Relaxed structures: Fm-3m RbF(100) on Fm-3m CsF(100)

5 cells of RbF(100) on 4 of CsF(100), with [031] along [011]; the film is strained by −4.8% and −4.8% in the plane and +2.2% along its normal. The learned potential PET-MAD placed the film on the substrate, for up to three pairs of terminations. DFT then relaxed up to 6 Å on each side of the interface, with the rest of the substrate held and the rest of the film rigid, and the same atoms of each slab alone.

The interface (28 Cs, 63 F and 35 Rb atoms), relaxed in r2SCAN+rVV10:
126
Lattice="8.4155 0 0 0 8.4155 0 0 0 51.84" pbc="T T F"
Cs 4.205 0.002 6.76
Cs 8.413 0.002 6.76
Cs 4.205 4.209 6.76
Cs 8.413 4.209 6.76
F 2.099 2.104 6.871
F 6.307 2.104 6.871
F 2.099 6.312 6.871
F 6.307 6.312 6.871
F 4.207 0.008 9.704
F 8.414 0.008 9.704
F 4.207 4.216 9.704
F 8.414 4.216 9.704
Cs 2.111 2.112 9.774
Cs 6.319 2.112 9.774
Cs 2.111 6.32 9.774
Cs 6.319 6.32 9.774
Cs 0 0 12.762
Cs 4.208 0 12.762
F 2.104 2.104 12.762
F 6.312 2.104 12.762
Cs 0 4.208 12.762
Cs 4.208 4.208 12.762
F 2.104 6.312 12.762
F 6.312 6.312 12.762
F 0 0 15.738
F 4.208 0 15.738
Cs 2.104 2.104 15.738
Cs 6.312 2.104 15.738
F 0 4.208 15.738
F 4.208 4.208 15.738
Cs 2.104 6.312 15.738
Cs 6.312 6.312 15.738
Cs 0 0 18.713
Cs 4.208 0 18.713
F 2.104 2.104 18.713
F 6.312 2.104 18.713
Cs 0 4.208 18.713
Cs 4.208 4.208 18.713
F 2.104 6.312 18.713
F 6.312 6.312 18.713
Cs 2.108 2.1 21.706
Cs 6.311 2.098 21.679
F 0.01 4.21 21.741
F 4.207 4.216 21.74
Cs 2.107 6.309 21.705
Cs 6.312 6.309 21.716
F 0.006 8.401 21.747
F 4.199 8.406 21.731
F 6.312 2.113 24.566
Cs 4.128 0.075 24.687
F 2.104 2.095 24.676
Cs 0.086 4.129 24.675
Cs 4.295 4.279 24.693
F 2.111 6.299 24.7
F 6.302 6.336 24.705
Cs 8.346 8.338 24.691
Rb 2.216 6.168 27.549
F 3.126 0.223 27.84
Rb 3.877 2.731 27.948
F 1.334 3.697 27.912
F 4.692 5.256 27.87
F 8.169 7.053 27.891
Rb 5.657 7.779 27.887
Rb 0.602 1.176 27.993
Rb 7.21 4.507 28.004
F 6.446 1.932 28.111
Rb 3.092 0.232 30.72
F 3.892 2.768 30.747
Rb 1.38 3.668 30.747
Rb 4.717 5.302 30.73
F 2.228 6.163 30.744
Rb 8.148 7.009 30.736
F 5.615 7.808 30.726
F 0.576 1.125 30.772
Rb 6.436 1.935 30.826
F 7.255 4.488 30.772
F 3.075 0.259 33.602
Rb 0.55 1.101 33.602
F 6.441 1.942 33.602
Rb 3.917 2.784 33.602
F 1.392 3.625 33.602
Rb 7.283 4.467 33.602
F 4.758 5.308 33.602
Rb 2.233 6.15 33.602
F 8.124 6.991 33.602
Rb 5.6 7.833 33.602
Rb 3.075 0.259 36.457
F 0.55 1.101 36.457
Rb 6.441 1.942 36.457
F 3.917 2.784 36.457
Rb 1.392 3.625 36.457
F 7.283 4.467 36.457
Rb 4.758 5.308 36.457
F 2.233 6.15 36.457
Rb 8.124 6.991 36.457
F 5.6 7.833 36.457
F 3.075 0.259 39.312
Rb 0.55 1.101 39.312
F 6.441 1.942 39.312
Rb 3.917 2.784 39.312
F 1.392 3.625 39.312
Rb 7.283 4.467 39.312
F 4.758 5.308 39.312
Rb 2.233 6.15 39.312
F 8.124 6.991 39.312
Rb 5.6 7.833 39.312
Rb 3.078 0.266 42.16
F 0.553 1.109 42.203
Rb 6.444 1.949 42.16
F 3.919 2.792 42.203
Rb 1.395 3.632 42.16
F 7.285 4.475 42.203
Rb 4.761 5.315 42.16
F 2.236 6.158 42.203
Rb 8.128 6.998 42.16
F 5.602 7.841 42.203
F 3.071 0.264 44.972
F 6.438 1.947 44.972
F 1.388 3.631 44.972
F 4.755 5.314 44.972
F 8.121 6.997 44.972
Rb 0.548 1.106 45.05
Rb 3.915 2.789 45.05
Rb 7.281 4.472 45.05
Rb 2.232 6.155 45.05
Rb 5.598 7.838 45.05

The strained slab of Fm-3m RbF(100) alone (35 F and 35 Rb atoms), relaxed in r2SCAN+rVV10:
70
Lattice="8.4155 0 0 0 8.4155 0 0 0 30.24" pbc="T T F"
Rb 0.544 1.106 6.542
Rb 3.918 2.791 6.54
Rb 7.283 4.47 6.541
Rb 2.233 6.158 6.517
Rb 5.598 7.843 6.541
F 3.072 0.267 6.609
F 6.437 1.949 6.632
F 1.389 3.632 6.617
F 4.755 5.316 6.619
F 8.121 6.997 6.613
Rb 3.071 0.261 9.425
F 0.55 1.105 9.394
Rb 6.44 1.944 9.435
F 3.914 2.786 9.394
Rb 1.392 3.629 9.428
F 7.279 4.471 9.393
Rb 4.756 5.313 9.425
F 2.23 6.155 9.37
Rb 8.125 6.993 9.427
F 5.597 7.835 9.397
F 3.078 0.257 12.274
Rb 0.554 1.098 12.274
F 6.445 1.94 12.274
Rb 3.92 2.781 12.274
F 1.395 3.623 12.274
Rb 7.286 4.465 12.274
F 4.761 5.306 12.274
Rb 2.237 6.148 12.274
F 8.128 6.989 12.274
Rb 5.603 7.831 12.274
Rb 3.078 0.257 15.129
F 0.554 1.098 15.129
Rb 6.445 1.94 15.129
F 3.92 2.781 15.129
Rb 1.395 3.623 15.129
F 7.286 4.465 15.129
Rb 4.761 5.306 15.129
F 2.237 6.148 15.129
Rb 8.128 6.989 15.129
F 5.603 7.831 15.129
F 3.078 0.257 17.985
Rb 0.554 1.098 17.985
F 6.445 1.94 17.985
Rb 3.92 2.781 17.985
F 1.395 3.623 17.985
Rb 7.286 4.465 17.985
F 4.761 5.306 17.985
Rb 2.237 6.148 17.985
F 8.128 6.989 17.985
Rb 5.603 7.831 17.985
Rb 3.082 0.264 20.832
Rb 6.448 1.947 20.832
Rb 1.399 3.63 20.832
Rb 4.765 5.313 20.832
Rb 8.131 6.996 20.832
F 0.556 1.106 20.875
F 3.922 2.789 20.875
F 7.288 4.473 20.875
F 2.239 6.156 20.875
F 5.605 7.839 20.875
F 3.075 0.262 23.644
F 6.441 1.945 23.644
F 1.392 3.628 23.644
F 4.758 5.311 23.644
F 8.124 6.995 23.644
Rb 0.552 1.103 23.723
Rb 3.918 2.787 23.723
Rb 7.284 4.47 23.723
Rb 2.235 6.153 23.723
Rb 5.601 7.836 23.723
